Relaxed point defects in Mg2P3Br (C2/c)

Each is one defect in a periodic cell, named by the atoms that it adds and removes. Nearby atoms may have rearranged, and its site needn't be the most stable one. Unless it was free, the lattice is the bulk crystal's, which may come from another functional.

One interstitial Br atom (Br9Mg16P24, charge -1), relaxed in r2SCAN:
49
Lattice="6.6131 0 7.6255 1.4042 9.0184 -7.5932 -1.4042 9.0184 7.5932" pbc="T T T"
P 1.078 10.825 -5.724
P 1.409 9.339 -4.142
Mg 2.367 10.3 -1.978
Br 0.452 12.297 -1.989
Br 0.434 3.303 -1.941
Mg 2.431 5.817 -1.904
Br 4.231 7.738 -1.294
P 1.04 8.641 -0.42
P 6.998 9.487 0.278
P 3.006 14.074 0.293
P 3.007 4.749 0.367
Mg 5.723 7.684 1.697
Mg 1.866 12.246 1.714
P -0.275 10.842 1.839
P 3.601 15.514 1.836
P 3.631 6.199 1.895
Mg 1.473 7.61 1.92
Br 3.74 10.42 1.88
Mg 2.135 2.698 1.97
Mg 5.6 12.348 2.012
Mg 1.373 16.74 1.996
P 4.291 4.794 3.441
P 0.391 9.461 3.42
P 4.263 14.136 3.408
Br 3.113 0.677 3.592
P 2.312 13.325 3.995
P 6.067 8.604 4.109
P 2.329 4.075 4.152
Mg 5.131 1.469 5.51
Mg 1.055 5.877 5.521
Br 2.876 7.761 5.476
P 2.963 11.878 5.481
Mg 5.141 10.515 5.597
Mg 4.733 5.929 5.71
P 6.899 7.26 5.659
Mg 4.707 15.074 5.732
P 3.006 2.835 5.845
Mg 0.888 10.415 5.819
P 3.579 13.221 7.112
P -0.482 8.662 7.215
P 3.576 4.313 7.33
P 5.736 9.456 7.863
Br 2.529 10.181 8.212
Mg 4.401 7.797 9.349
Br 6.159 14.805 9.349
Mg 4.15 12.18 9.357
Br 6.183 5.824 9.524
P 5.019 8.734 11.662
P 5.525 7.287 13.235

One interstitial Br atom (Br9Mg16P24, charge -3), relaxed in r2SCAN:
49
Lattice="6.6131 0 7.6255 1.4042 9.0184 -7.5932 -1.4042 9.0184 7.5932" pbc="T T T"
P 2.237 9.685 -4.407
Mg 2.081 10.28 -2.01
Mg 2.42 5.83 -1.882
Br 4.218 7.795 -1.863
P 1.037 8.652 -0.272
P 6.79 9.378 0.348
P 2.966 13.97 0.334
P 2.995 4.747 0.402
P 7.702 10.837 1.731
Mg 1.933 12.125 1.817
Mg 1.583 16.841 1.801
P 3.6 6.284 1.878
P -0.26 10.864 1.912
Mg 5.587 12.234 1.902
P 3.653 15.392 1.866
Mg 2.2 2.515 1.968
Br 3.725 10.301 2.011
Mg 1.467 7.649 2.1
Mg 5.793 7.74 2.059
P 4.273 13.974 3.407
P 4.234 5.014 3.527
P 0.218 9.425 3.49
P 2.317 4.043 4.065
P 2.3 13.25 4.07
P 5.798 8.43 4.433
Br 2.335 7.6 5.227
Mg 0.822 5.547 5.517
Mg 5.049 1.374 5.585
Br 6.94 3.237 5.642
Mg 4.55 6.345 5.632
P 2.879 11.807 5.582
Mg 5.003 10.396 5.682
Br 6.943 12.281 5.66
Mg 4.564 14.938 5.738
P 2.874 2.773 5.775
Mg 0.702 10.317 5.849
P 6.914 7.206 5.883
P 3.522 4.278 7.23
P -0.742 8.528 7.16
P 3.558 13.121 7.233
Br 2.155 9.706 7.89
P 5.707 9.489 7.962
Mg 4.443 7.729 9.394
Br 6.219 5.787 9.593
Br 6.185 14.789 9.554
Mg 4.441 12.596 9.679
Br 3.08 10.653 10.635
P 4.861 8.513 11.761
P 5.382 7.05 13.279

Mg in place of one P atom (Br8Mg17P23, charge +1), loosely relaxed in r2SCAN:
48
Lattice="6.6131 0 7.6255 1.4042 9.0184 -7.5932 -1.4042 9.0184 7.5932" pbc="T T T"
Mg 1.357 10.66 -3.723
Br 0.42 3.302 -2.056
Br 4.172 7.858 -2.092
Mg 2.425 5.779 -2.015
Br 0.533 12.11 -1.786
Mg 2.842 9.98 -0.755
P 0.932 8.427 -0.2
P 3.119 4.921 0.285
P 6.995 9.411 0.349
P 2.969 13.928 0.311
Mg 1.871 3.139 1.616
Br 3.611 10.3 1.712
Mg 1.665 12.278 1.832
Mg 5.516 12.314 1.85
Mg 1.534 16.513 1.767
P 3.695 6.268 1.93
P 3.693 15.276 1.892
Mg 5.899 7.676 1.972
Br -0.297 14.728 1.975
Mg 1.442 7.482 2.105
P 4.223 4.793 3.465
P 0.285 9.365 3.474
P 4.298 13.895 3.487
P 2.219 4.028 4.072
P 2.346 13.105 4.134
P 6.567 8.65 4.182
Mg 5.213 1.433 5.626
Mg 1.055 5.85 5.574
Br 2.887 7.767 5.623
Mg 5.116 10.214 5.613
P 2.958 2.678 5.651
Mg 4.735 5.916 5.727
P 3.01 11.709 5.687
P 6.944 7.178 5.752
Mg 0.802 10.392 5.758
Mg 4.707 14.965 5.772
P 3.504 4.158 7.173
P -0.478 8.652 7.234
P 3.668 13.116 7.258
P 5.63 9.348 7.963
P 6.243 2.11 9.135
Mg 4.446 7.617 9.447
Br 2.169 10.174 9.448
P 6.239 10.753 9.535
Mg 4.032 12.044 9.579
Br 6.197 5.683 9.671
P 4.912 8.638 11.739
P 5.501 7.224 13.304

Mg in place of one P atom (Br8Mg17P23, charge +3), relaxed in r2SCAN:
48
Lattice="6.6131 0 7.6255 1.4042 9.0184 -7.5932 -1.4042 9.0184 7.5932" pbc="T T T"
Mg 3.071 10.533 -4.073
Br 3.788 8.235 -3.191
Mg 2.491 6.058 -2.181
Br 0.491 12.246 -1.816
Br 0.522 3.217 -1.301
Mg 2.379 10.637 -0.691
P 0.901 8.598 -0.353
P 3.167 5.196 0.167
P 3.124 13.824 0.276
P 7.049 9.224 0.522
Mg 1.478 3.684 1.261
Br 3.438 10.255 1.699
P 3.847 15.163 1.843
Mg 5.88 7.452 1.879
Mg 5.453 11.971 1.942
Mg 1.692 16.382 1.916
Br -0.263 5.607 1.974
P 3.67 6.325 1.963
Mg 1.491 7.668 1.999
Mg 1.641 12.346 1.956
Br -0.246 14.696 2.188
P 7.365 10.254 2.474
P 4.212 4.8 3.451
P 0.266 9.398 3.516
P 4.362 13.784 3.458
P 6.164 8.912 3.952
P 2.254 4.019 4.086
P 2.371 13.183 4.187
P 6.975 7.492 5.462
Mg 1.123 5.872 5.6
P 3.025 2.644 5.676
Mg 4.797 5.998 5.667
Br 2.899 7.792 5.675
Mg 5.128 10.459 5.684
P 2.965 11.771 5.73
Mg 5.299 1.388 5.84
Mg 5.254 14.365 5.772
Mg 0.951 10.194 5.896
P 3.68 4.078 7.219
P -0.42 8.484 7.344
P 3.625 13.155 7.304
P 5.582 9.413 7.978
Br 1.862 10.443 9.107
Mg 4.508 7.607 9.477
P 6.199 10.792 9.583
Mg 3.976 12.055 9.574
P 4.907 8.642 11.802
P 5.54 7.194 13.327

Mg in place of one P atom (Br8Mg17P23, charge -1), relaxed in r2SCAN:
48
Lattice="6.6131 0 7.6255 1.4042 9.0184 -7.5932 -1.4042 9.0184 7.5932" pbc="T T T"
Mg 1.597 10.444 -5.398
P 2.026 8.699 -3.711
Mg 2.593 6.297 -2.208
Br 0.45 12.188 -1.905
Br 4.653 7.777 -1.673
Mg 2.234 10.218 -1.73
P 0.853 8.602 -0.223
P 3.026 5.113 0.187
P 3.026 13.886 0.312
P 6.994 9.277 0.398
Mg 1.326 3.926 1.695
Mg 1.788 12.164 1.834
Mg 1.434 16.421 1.845
P 3.686 6.332 1.898
Mg 5.915 7.556 1.872
Br 3.525 10.188 1.865
Mg 6.077 12.442 1.889
P 3.714 15.267 1.875
Br -0.335 5.98 2.008
Mg 1.737 8.017 2.107
P 4.273 4.882 3.445
P 4.36 13.865 3.433
P 0.204 9.531 3.524
P 2.306 4.147 4.115
P 2.347 13.212 4.092
P 6.463 8.465 4.227
Mg 5.172 10.392 5.539
P 2.93 2.682 5.628
Mg 1.14 5.906 5.595
Br 2.926 7.835 5.609
P 2.917 11.757 5.641
Mg 5.112 1.284 5.762
Mg 4.644 5.846 5.774
Mg 4.861 14.796 5.782
Br 6.912 3.233 5.92
P 6.796 7.112 5.945
Mg 0.737 10.401 5.927
P 3.546 4.057 7.236
P -0.523 8.502 7.21
P 3.523 13.127 7.251
P 5.543 9.501 7.954
Br 1.793 10.389 9.197
Mg 4.347 7.764 9.388
Br 6.231 14.583 9.366
Mg 3.829 12.043 9.536
P 6.147 10.893 9.563
P 4.882 8.657 11.714
P 5.565 7.164 13.165

Mg in place of one P atom (Br8Mg17P23, charge -3), relaxed in r2SCAN:
48
Lattice="6.6131 0 7.6255 1.4042 9.0184 -7.5932 -1.4042 9.0184 7.5932" pbc="T T T"
P 1.234 10.944 -5.772
Mg 2.55 9.437 -4.252
P 3.824 11.003 -2.712
Mg 2.738 6.428 -2.473
P 0.403 7.274 -1.809
Mg 1.637 10.42 -1.691
Br 4.661 7.847 -1.469
P 0.953 8.547 -0.104
P 3.053 5.188 0.207
P 3.389 13.638 0.184
P 7.096 9.468 0.424
Mg 1.77 3.417 1.526
Mg 2.025 12.058 1.783
P 3.751 15.141 1.755
P -0.302 10.851 1.942
Mg 1.464 16.112 1.939
P 3.712 6.327 2.008
Mg 5.796 12.325 2.02
Mg 5.895 7.904 2.096
Br 3.845 10.231 2.147
Br -0.359 5.84 2.161
Mg 1.521 7.638 2.216
P 4.211 4.79 3.509
P 4.339 13.924 3.478
P 0.251 9.459 3.556
P 2.185 3.987 3.978
P 2.328 13.212 4.058
P 6.662 8.907 4.374
Br 6.954 3.299 5.633
Mg 1.136 5.708 5.61
P -1 7.262 5.648
Mg 4.901 10.251 5.643
Br 3.013 7.698 5.67
P 2.826 11.808 5.678
Mg 4.917 5.795 5.798
Mg 4.907 14.871 5.827
Mg 0.662 10.416 5.914
Br 6.777 12.501 5.962
Mg 4.674 1.793 6.054
P 3.525 13.203 7.215
P 4.023 4.026 7.281
P -0.428 8.535 7.345
P 5.616 9.413 8.037
Br 2.276 10.346 9.033
Br 5.976 14.645 9.26
Mg 4.082 12.191 9.524
Mg 4.382 7.695 9.555
P 4.871 8.754 11.838

Mg in place of one P atom (Br8Mg17P23, charge +2, atomic moments summing to 0.4 μB), loosely relaxed in r2SCAN:
48
Lattice="6.6131 0 7.6255 1.4042 9.0184 -7.5932 -1.4042 9.0184 7.5932" pbc="T T T"
P 1.06 10.838 -5.691
Br 3.556 8.342 -3.141
Mg 2.49 5.985 -2.137
Br 0.481 3.264 -1.777
Br 0.496 12.259 -1.669
Mg 2.448 10.454 -0.812
P 0.93 8.523 -0.217
P 3.089 5.118 0.224
P 3.123 13.854 0.344
P 7.053 9.35 0.435
Mg 0.926 3.765 0.787
Br 3.527 10.26 1.681
Mg 5.893 7.606 1.941
Mg 1.697 12.301 1.923
P 3.8 15.198 1.918
Mg 1.63 16.4 1.922
Br -0.324 5.721 2.039
P 3.684 6.293 1.975
P -0.365 10.788 1.995
Mg 5.492 12.069 1.982
Mg 1.511 7.63 2.12
Br -0.281 14.708 2.111
Mg 1.749 1.625 3.194
P 4.216 4.771 3.467
P 4.361 13.818 3.524
P 0.284 9.389 3.556
P 2.275 3.954 4.132
P 6.205 8.66 4.239
P 2.373 13.151 4.188
Mg 1.102 5.796 5.626
Mg 5.249 1.36 5.735
Mg 4.72 5.934 5.707
P -1.054 7.185 5.735
P 6.908 7.272 5.725
Br 2.855 7.751 5.682
Mg 5.191 10.436 5.723
P 2.985 11.74 5.741
P 3.046 2.679 5.759
Mg 0.96 10.195 5.894
Mg 5.246 14.372 5.861
P 3.687 4.119 7.283
P -0.432 8.543 7.346
P 3.575 13.126 7.332
P 5.63 9.41 8.02
Br 2.304 10.111 9.229
Mg 4.389 7.717 9.473
Mg 4.019 12.051 9.603
P 4.929 8.6 11.811

Mg in place of one P atom (Br8Mg17P23, charge -2, atomic moments summing to 0.3 μB), relaxed in r2SCAN:
48
Lattice="6.6131 0 7.6255 1.4042 9.0184 -7.5932 -1.4042 9.0184 7.5932" pbc="T T T"
P 1.151 10.944 -5.805
Mg 2.612 9.567 -4.329
Mg 2.604 5.983 -2.025
Br 0.386 3.343 -1.934
P 0.417 7.248 -1.813
Br 4.439 7.776 -1.821
Mg 1.726 10.381 -1.663
P 0.982 8.519 -0.106
P 3.327 13.742 0.245
P 3.128 5.078 0.312
P 7.039 9.46 0.375
Mg 1.718 3.384 1.568
Mg 1.463 16.187 1.689
Mg 1.994 12.073 1.794
P -0.311 10.844 1.902
P 3.733 15.206 1.855
P 3.741 6.323 2.033
Mg 5.734 12.333 2.022
Mg 5.907 7.907 2.105
Br 3.841 10.238 2.108
Br -0.331 5.826 2.16
Mg 1.539 7.634 2.233
P 4.221 4.782 3.532
P 0.25 9.469 3.522
P 4.323 13.913 3.51
P 2.186 4.01 3.996
P 2.339 13.158 4.1
P 6.815 8.871 4.328
P 2.467 2.008 4.869
Mg 1.108 5.739 5.605
Br 2.985 7.737 5.582
Mg 5.054 10.291 5.594
P 2.916 11.77 5.705
Mg 4.869 5.866 5.793
Mg 4.84 14.921 5.803
Mg 0.709 10.438 5.862
Br 6.833 12.461 5.945
Mg 4.661 1.932 6.109
P -0.478 8.592 7.246
P 3.965 4.146 7.325
P 3.617 13.172 7.256
P 5.639 9.393 7.994
Br 2.205 10.322 9.013
Mg 4.429 7.678 9.525
Br 6.06 14.676 9.494
Mg 4.046 12.111 9.579
P 4.86 8.781 11.785
P 5.562 7.276 13.222

Mg in place of one Br atom (Br7Mg17P24, charge +3), loosely relaxed in r2SCAN:
48
Lattice="6.6131 0 7.6255 1.4042 9.0184 -7.5932 -1.4042 9.0184 7.5932" pbc="T T T"
P 1.665 9.313 -4.014
Br 0.414 3.175 -2.133
Mg 2.724 5.949 -2.065
P 0.379 7.154 -1.857
Br 4.363 7.882 -1.723
Mg 2.294 10.324 -1.682
Br 0.496 12.277 -1.637
Mg 0.138 4.951 -0.431
P 0.931 8.541 -0.244
P 2.711 4.871 0.418
P 7.03 9.414 0.431
P 3.254 13.953 0.407
Mg 1.787 12.204 1.723
Mg 5.798 7.583 1.814
Br 3.605 10.208 1.774
P 3.532 6.27 1.909
P -0.352 10.787 1.912
P 3.695 15.321 2.033
Mg 1.402 16.54 2.019
Mg 1.862 2.943 2.081
Mg 1.853 8.119 2.125
P 7.619 10.759 2.076
Mg 5.413 12.094 2.097
P 4.245 4.904 3.437
P 0.24 9.422 3.518
P 4.35 13.92 3.594
P 2.35 13.129 4.065
P 6.265 8.568 4.2
P 2.338 4.145 4.255
Mg 5.113 1.26 5.65
Mg 4.513 6.171 5.566
Mg 1.033 5.841 5.742
Br 2.761 7.928 5.738
Mg 5.201 10.491 5.696
P 2.919 11.733 5.668
P 3.083 2.787 5.793
Mg 0.877 10.24 5.835
Mg 4.739 14.918 5.933
P 3.846 4.206 7.327
P -0.442 8.618 7.346
P 3.3 13.146 7.278
P 5.607 9.399 7.964
Br 6.177 14.657 9.378
Mg 4.016 8.107 9.469
Br 2.335 10.227 9.624
Mg 4.153 12.236 9.561
P 4.935 8.558 11.784
P 5.516 7.21 13.404

Mg in place of one Br atom (Br7Mg17P24, charge -1), loosely relaxed in r2SCAN:
48
Lattice="6.6131 0 7.6255 1.4042 9.0184 -7.5932 -1.4042 9.0184 7.5932" pbc="T T T"
P 1.07 10.921 -5.703
P 1.697 9.512 -4.129
Mg 2.549 5.919 -2.057
P 0.372 7.253 -1.986
Br 4.421 7.793 -1.97
Mg 2.148 10.429 -1.759
P 0.999 8.557 -0.327
P 3.037 4.954 0.261
P 7.055 9.464 0.337
P 3.063 13.995 0.362
Mg 1.897 3.212 1.749
Br 3.61 10.306 1.738
P 3.717 6.353 1.821
Mg 5.932 7.61 1.815
Mg 1.76 12.193 1.763
Mg 5.402 12.137 1.887
Br -0.176 14.834 1.891
Mg 1.319 7.304 1.982
P 3.787 15.326 1.954
Mg 1.633 16.789 1.989
Mg -0.417 4.986 3.295
P 4.265 4.928 3.359
P 0.301 9.367 3.447
P 4.324 13.848 3.492
P 2.083 4.31 4.046
P 6.346 8.692 4.104
P 2.247 13.133 4.089
Mg 5.034 1.398 5.583
P 2.849 2.843 5.584
Br 6.846 3.317 5.597
Mg 4.833 5.87 5.645
Mg 1.249 6.098 5.721
P -1.043 7.248 5.667
Br 3.085 7.876 5.674
Mg 5.056 10.325 5.69
Mg 0.693 10.491 5.693
P 2.911 11.747 5.662
Mg 4.826 14.866 5.773
Br 6.858 12.222 6.103
P 3.573 4.178 7.173
P -0.406 8.702 7.246
P 3.591 13.14 7.233
P 5.638 9.286 7.974
Mg 4.755 7.317 9.513
Br 2.189 10.289 9.537
P 6.248 10.746 9.512
Mg 4.083 12.147 9.556
P 4.93 8.63 11.722

Mg in place of one Br atom (Br7Mg17P24, charge +2, atomic moments summing to 0.3 μB), relaxed in r2SCAN:
48
Lattice="6.6131 0 7.6255 1.4042 9.0184 -7.5932 -1.4042 9.0184 7.5932" pbc="T T T"
P 1.67 9.318 -4.043
Mg 2.648 5.928 -2.038
Br 0.368 3.277 -1.872
P 0.347 7.165 -1.85
Br 4.361 7.83 -1.765
Br 0.432 12.277 -1.76
Mg 2.238 10.345 -1.733
P 0.943 8.57 -0.268
Mg 0.183 5.149 0.043
P 2.875 4.869 0.387
P 7.029 9.396 0.414
P 3.125 13.936 0.374
Mg 5.828 7.576 1.833
Br 3.594 10.21 1.833
Mg 1.787 12.197 1.777
P 3.602 6.264 1.92
P -0.354 10.802 1.921
Mg 1.863 2.988 1.987
P 7.646 10.753 2.033
Mg 5.45 12.099 2.048
P 3.669 15.304 1.987
Mg 1.42 16.565 2.005
Mg 1.798 8.023 2.1
P 4.256 4.886 3.471
P 0.249 9.437 3.522
P 4.337 13.908 3.541
P 2.347 13.133 4.099
P 2.309 4.128 4.196
P 6.284 8.576 4.187
Mg 5.111 1.323 5.673
P 3 2.751 5.749
Mg 1.053 5.861 5.679
Mg 4.571 6.059 5.663
Br 2.819 7.878 5.706
Mg 5.18 10.456 5.663
P 2.941 11.731 5.681
Mg 0.827 10.326 5.844
Mg 4.761 14.907 5.866
P 3.694 4.165 7.309
P -0.442 8.613 7.312
P 3.457 13.137 7.275
P 5.621 9.413 7.962
Mg 4.086 8.015 9.443
Br 6.218 14.672 9.436
Br 2.318 10.206 9.537
Mg 4.126 12.201 9.58
P 4.921 8.608 11.774
P 5.522 7.222 13.356

P in place of one Mg atom (Br8Mg15P25, charge +1), loosely relaxed in r2SCAN:
48
Lattice="6.6131 0 7.6255 1.4042 9.0184 -7.5932 -1.4042 9.0184 7.5932" pbc="T T T"
P 1.098 10.718 -5.684
P 1.723 9.313 -4.12
Br 0.405 3.172 -2.165
Mg 2.552 5.926 -2.057
Br 4.357 7.855 -1.941
Mg 2.256 10.355 -1.854
P 0.338 7.17 -1.778
Br 0.408 12.229 -1.783
P 0.976 8.612 -0.138
P 2.892 5.022 0.307
P 7.038 9.397 0.308
P 3.012 13.855 0.35
Mg 1.79 3.157 1.782
P 3.463 6.543 1.837
Mg 1.954 12.052 1.837
P 1.295 7.626 1.91
Mg 5.734 7.86 1.93
P -0.3 10.827 1.878
P 3.646 15.258 1.932
Br 3.845 10.256 2.017
Mg 5.611 12.225 1.954
Mg 1.423 16.521 1.956
P 0.466 9.375 3.339
P 4.058 5.188 3.479
P 4.277 13.871 3.515
P 2.179 4.184 4.072
P 2.309 13.118 4.153
P 6.378 8.642 4.331
Mg 5.167 1.351 5.516
P 2.958 2.742 5.545
Mg 1.118 5.864 5.675
P -1.019 7.194 5.652
Mg 5.134 10.473 5.693
Mg 0.876 10.287 5.837
P 2.926 11.817 5.816
Mg 4.761 14.968 5.774
Mg 4.685 5.947 5.863
Br 2.877 7.863 5.902
P 3.543 4.051 7.188
P -0.437 8.579 7.264
P 3.513 13.3 7.336
P 5.622 9.37 8.011
Br 5.891 5.186 9.258
Mg 4.54 7.388 9.411
Br 2.369 10.454 9.58
Br 6.043 14.785 9.573
Mg 4.134 12.417 9.686
P 5.121 8.54 11.624

P in place of one Mg atom (Br8Mg15P25, charge +3), loosely relaxed in r2SCAN:
48
Lattice="6.6131 0 7.6255 1.4042 9.0184 -7.5932 -1.4042 9.0184 7.5932" pbc="T T T"
P 1.087 10.769 -5.678
P 1.746 9.35 -4.127
Br 0.501 3.177 -2.237
Mg 2.503 5.79 -2.103
Br 4.251 7.789 -1.907
Mg 2.415 10.321 -1.841
Br 0.561 12.226 -1.707
P 0.909 8.587 -0.279
P 2.868 4.819 0.264
P 7.037 9.419 0.325
P 3.09 13.833 0.388
P 3.447 6.348 1.742
Br -0.182 5.967 1.768
P 1.371 7.605 1.765
Mg 1.944 12.038 1.804
Mg 1.888 3.007 1.862
Mg 5.695 7.83 1.878
Br 3.737 10.102 1.855
P -0.286 10.792 1.868
Mg 5.484 12.058 1.975
P 3.638 15.231 1.972
Mg 1.395 16.504 1.984
P 0.272 9.344 3.413
P 4.044 5.176 3.477
P 4.377 13.861 3.518
P 2.229 4.13 4.139
P 2.41 13.049 4.119
P 6.388 8.666 4.254
Mg 5.249 1.407 5.558
P 3.091 2.778 5.646
Mg 5.26 10.546 5.631
Mg 1.047 5.789 5.726
P 6.932 7.147 5.74
Mg 4.641 6.037 5.837
P 3.001 11.738 5.772
Mg 4.696 14.958 5.817
Mg 0.936 10.246 5.861
Br 2.81 7.851 6.003
P 3.672 4.136 7.281
P -0.447 8.587 7.281
P 3.527 13.201 7.332
P 5.617 9.437 7.943
Mg 3.995 7.977 9.294
Br 6.021 14.757 9.577
Br 2.494 10.349 9.689
Mg 4.254 12.466 9.7
P 5.027 8.472 11.643
P 5.536 7.175 13.339

P in place of one Mg atom (Br8Mg15P25, charge -1), loosely relaxed in r2SCAN:
48
Lattice="6.6131 0 7.6255 1.4042 9.0184 -7.5932 -1.4042 9.0184 7.5932" pbc="T T T"
P 1.038 10.646 -5.593
P 1.769 9.289 -4.035
Mg 2.501 5.898 -1.851
Br 0.453 12.288 -1.914
Br 0.463 3.18 -1.76
Br 4.294 7.813 -1.794
Mg 2.228 10.326 -1.722
P 0.743 8.783 -0.094
P 3.076 13.984 0.295
P 3.073 4.934 0.42
P 7.068 9.296 0.402
Mg 1.634 3.254 1.819
Mg 1.807 12.249 1.773
Mg 5.956 7.5 1.943
Br 3.66 10.39 1.925
Br -0.144 14.771 1.894
P 3.846 15.366 1.855
Mg 1.668 16.702 1.94
P 3.793 6.247 2.004
P 1.01 7.997 1.975
Mg 5.547 12.193 2.013
P 0.116 9.54 3.252
P 4.394 4.804 3.536
P 4.245 13.938 3.484
P 2.378 4.101 4.133
P 2.24 13.232 4.103
P 6.411 8.553 4.295
Mg 1.139 5.898 5.515
Mg 5.159 10.521 5.454
Br 2.913 7.837 5.57
P 2.952 11.783 5.584
Mg 5.166 1.394 5.726
P 2.96 2.681 5.698
Mg 0.882 10.278 5.699
Mg 4.696 5.885 5.8
Mg 4.749 14.955 5.769
P 6.893 7.203 5.969
P -0.397 8.588 7.203
P 3.574 13.137 7.216
P 3.587 4.082 7.261
P 5.374 9.603 7.85
Mg 4.948 7.433 9.415
Br 2.043 10.272 9.355
P 6.09 11.011 9.383
Mg 3.841 12.11 9.514
Br 6.032 5.031 9.655
P 4.806 8.671 11.681
P 5.554 7.259 13.206

P in place of one Mg atom (Br8Mg15P25, charge -3), loosely relaxed in r2SCAN:
48
Lattice="6.6131 0 7.6255 1.4042 9.0184 -7.5932 -1.4042 9.0184 7.5932" pbc="T T T"
P 1.048 10.774 -5.638
P 1.672 9.333 -4.132
Mg 2.513 5.886 -1.965
Br 4.334 7.74 -1.913
Mg 2.095 10.326 -1.812
P 1.112 8.478 -0.353
P 3.12 4.866 0.289
P 2.974 14.089 0.252
P 7.016 9.427 0.387
Mg 1.857 12.219 1.742
Mg 1.689 3.299 1.772
Mg 5.83 7.564 1.773
Br 3.699 10.373 1.757
P 3.696 6.254 1.861
P -0.324 10.805 1.904
Mg 5.536 12.239 1.885
Br -0.263 14.765 1.902
P 3.853 15.369 1.867
Mg 1.624 16.644 1.988
P 1.142 7.862 2.979
P 4.342 4.847 3.424
P 4.318 13.924 3.451
P 0.119 9.526 3.694
P 2.301 4.221 4.058
P 6.3 8.577 4.057
P 2.349 13.139 4.099
Mg 1.213 6.43 5.044
P 2.787 2.759 5.611
P 2.973 11.674 5.62
Mg 4.979 1.468 5.736
P 6.955 7.226 5.657
Mg 5.104 10.202 5.7
Br 6.889 12.202 5.732
Br 6.894 3.31 5.784
Mg 4.82 5.819 5.794
Mg 4.762 14.871 5.786
Mg 0.748 10.467 5.934
Br 3.199 7.878 6.079
P 3.439 4.127 7.174
P 3.624 13.043 7.22
P -0.469 8.633 7.319
P 5.789 9.294 8.012
Br 6.147 5.107 8.968
Br 2.102 10.304 9.421
Mg 4.04 12.038 9.536
Mg 5.331 7.431 9.718
P 4.687 8.728 11.875
P 5.442 7.289 13.363

P in place of one Mg atom (Br8Mg15P25, charge -5), loosely relaxed in r2SCAN:
48
Lattice="6.6131 0 7.6255 1.4042 9.0184 -7.5932 -1.4042 9.0184 7.5932" pbc="T T T"
P 1.059 10.832 -5.711
P 1.65 9.396 -4.18
Br 4.269 7.779 -1.962
Mg 2.007 10.379 -1.852
Mg 2.388 5.851 -1.821
P 1.119 8.526 -0.374
P 3.248 4.863 0.347
P 2.877 14.029 0.275
P 6.97 9.434 0.379
Br -0.092 5.236 0.682
Mg 1.737 3.33 1.733
Mg 5.825 7.578 1.784
Mg 5.561 12.296 1.846
P 3.708 6.266 1.921
Br 3.723 10.465 1.973
P -0.29 10.766 1.975
Mg 1.873 12.332 2.014
Br -0.33 14.752 1.995
Mg 1.591 16.606 1.992
P 5.229 14.441 3.032
P 1.175 7.797 3.079
P 4.312 4.874 3.512
P 0.113 9.469 3.76
P 6.277 8.658 4.042
P 2.247 4.238 4.064
P 2.168 13.181 4.357
Mg 1.084 6.378 5.176
Mg 4.305 14.577 5.305
P 2.723 2.747 5.602
Br 6.7 3.183 5.595
P 6.939 7.311 5.616
Mg 4.851 1.34 5.688
Br 6.799 12.181 5.669
Mg 5.001 10.161 5.791
P 2.88 11.648 5.774
Mg 4.884 5.799 5.933
Br 3.237 7.86 6.029
Mg 0.652 10.487 5.98
P 3.353 4.119 7.16
P -0.549 8.572 7.299
P 3.726 12.992 7.297
P 5.8 9.243 8.096
P 2.415 6.442 9.27
Br 2.111 10.331 9.54
Mg 4.082 12.051 9.649
Mg 5.481 7.187 9.825
P 4.689 8.7 11.872
P 5.249 7.202 13.387

P in place of one Mg atom (Br8Mg15P25, charge +2, atomic moments summing to 0.5 μB), loosely relaxed in r2SCAN:
48
Lattice="6.6131 0 7.6255 1.4042 9.0184 -7.5932 -1.4042 9.0184 7.5932" pbc="T T T"
P 1.07 10.791 -5.635
P 1.742 9.373 -4.088
Mg 2.509 5.772 -2.134
Br 0.4 3.312 -1.933
Br 4.259 7.755 -1.913
Mg 2.379 10.318 -1.794
Br 0.501 12.193 -1.727
P 1.017 8.493 -0.234
P 2.967 4.742 0.175
P 3.042 13.902 0.343
P 7.033 9.424 0.389
P 3.493 6.273 1.627
Br -0.09 5.889 1.743
Mg 1.867 3.035 1.83
P 1.577 7.493 1.77
Br 3.721 10.163 1.827
Mg 1.909 12.068 1.781
Mg 5.735 7.765 1.893
P -0.333 10.837 1.913
P 3.637 15.267 1.945
Mg 5.464 12.076 1.963
Mg 1.411 16.556 2.005
P 4.096 5.082 3.404
P 4.371 13.888 3.486
P 0.103 9.567 3.619
P 2.217 4.152 4.103
P 2.415 13.049 4.08
P 6.4 8.63 4.261
P 3.026 2.805 5.641
Mg 1.08 5.906 5.645
Mg 5.189 1.464 5.673
Mg 5.24 10.428 5.684
P 3.022 11.692 5.688
Mg 4.654 6.003 5.77
P 6.954 7.118 5.751
Br 2.865 7.873 5.799
Mg 4.735 14.945 5.797
Mg 0.865 10.37 5.943
P 3.603 13.125 7.247
P 3.616 4.17 7.263
P -0.453 8.613 7.305
P 5.717 9.345 8.023
Mg 4.146 7.884 9.416
Br 2.397 10.28 9.537
Mg 4.154 12.329 9.611
Br 6.079 14.775 9.564
P 4.858 8.619 11.767
P 5.52 7.236 13.341
